Relaxed surfaces of V4Fe5Zn (P4/mmm)

Miller indices refer to the conventional cell with roughly a = 2.9 Å, c = 14.2 Å. A slab's termination, or an adsorbate's site, needn't be the most stable one. Unless it was free, the lattice is the bulk crystal's, which may come from another functional.

A (001) slab (50 Fe, 40 V and 10 Zn atoms, net moment 3.3 μB), relaxed in r2SCAN with the first 50 atoms held:
100
Lattice="2.952 5.904 0 -5.904 2.952 0 0 0 41.8943" pbc="T T F"
Zn 0 0 6.039
Zn -2.952 2.952 6.039
Zn 0 2.952 6.039
Zn -2.952 5.904 6.039
Zn 0 5.904 6.039
Fe -1.476 1.476 7.458
Fe -4.428 4.428 7.458
Fe -1.476 4.428 7.458
Fe 1.476 4.428 7.458
Fe -1.476 7.38 7.458
V 0 0 8.817
V -2.952 2.952 8.817
V 0 2.952 8.817
V -2.952 5.904 8.817
V 0 5.904 8.817
Fe -1.476 1.476 10.322
Fe -4.428 4.428 10.322
Fe -1.476 4.428 10.322
Fe 1.476 4.428 10.322
Fe -1.476 7.38 10.322
V 0 0 11.758
V -2.952 2.952 11.758
V 0 2.952 11.758
V -2.952 5.904 11.758
V 0 5.904 11.758
Fe -1.476 1.476 13.233
Fe -4.428 4.428 13.233
Fe -1.476 4.428 13.233
Fe 1.476 4.428 13.233
Fe -1.476 7.38 13.233
V 0 0 14.708
V -2.952 2.952 14.708
V 0 2.952 14.708
V -2.952 5.904 14.708
V 0 5.904 14.708
Fe -1.476 1.476 16.144
Fe -4.428 4.428 16.144
Fe -1.476 4.428 16.144
Fe 1.476 4.428 16.144
Fe -1.476 7.38 16.144
V 0 0 17.655
V -2.952 2.952 17.655
V 0 2.952 17.655
V -2.952 5.904 17.655
V 0 5.904 17.655
Fe -1.476 1.476 18.958
Fe -4.428 4.428 18.958
Fe -1.476 4.428 18.958
Fe 1.476 4.428 18.958
Fe -1.476 7.38 18.958
Zn -2.952 2.952 20.435
Zn 0.002 2.952 20.435
Zn -2.951 5.903 20.436
Zn -0.001 5.905 20.436
Zn 2.95 5.904 20.435
Fe -1.475 1.478 21.91
Fe -4.429 4.426 21.91
Fe -1.475 4.425 21.911
Fe 1.476 4.428 21.91
Fe -1.477 7.383 21.911
V -2.952 2.952 23.22
V 0.001 2.952 23.221
V -2.951 5.903 23.218
V -0.001 5.905 23.218
V 2.951 5.904 23.221
Fe -1.476 1.476 24.736
Fe -4.428 4.428 24.736
Fe -1.475 4.428 24.736
Fe 1.476 4.428 24.735
Fe -1.477 7.38 24.736
V 0 0.001 26.173
V -2.952 2.952 26.171
V 0 2.951 26.173
V -2.951 5.903 26.174
V -0.001 5.905 26.174
Fe -1.48 1.477 27.654
Fe -4.424 4.427 27.654
Fe -1.471 4.427 27.656
Fe 1.476 4.428 27.651
Fe -1.481 7.381 27.656
V -2.952 2.952 29.122
V 0 2.954 29.125
V -2.951 5.904 29.125
V -0.001 5.904 29.125
V 2.952 5.902 29.125
Fe 1.476 4.428 30.538
Fe -1.482 1.475 30.555
Fe -4.422 4.429 30.555
Fe -1.461 4.434 30.557
Fe -1.491 7.374 30.557
V -2.952 2.952 32.059
V 0.009 2.962 32.07
V -2.963 5.903 32.103
V 0.011 5.905 32.103
V 2.943 5.894 32.07
Fe 1.476 4.428 33.41
Fe -1.364 1.632 33.471
Fe -4.54 4.272 33.471
Fe -1.535 4.271 33.451
Fe -1.417 7.537 33.451
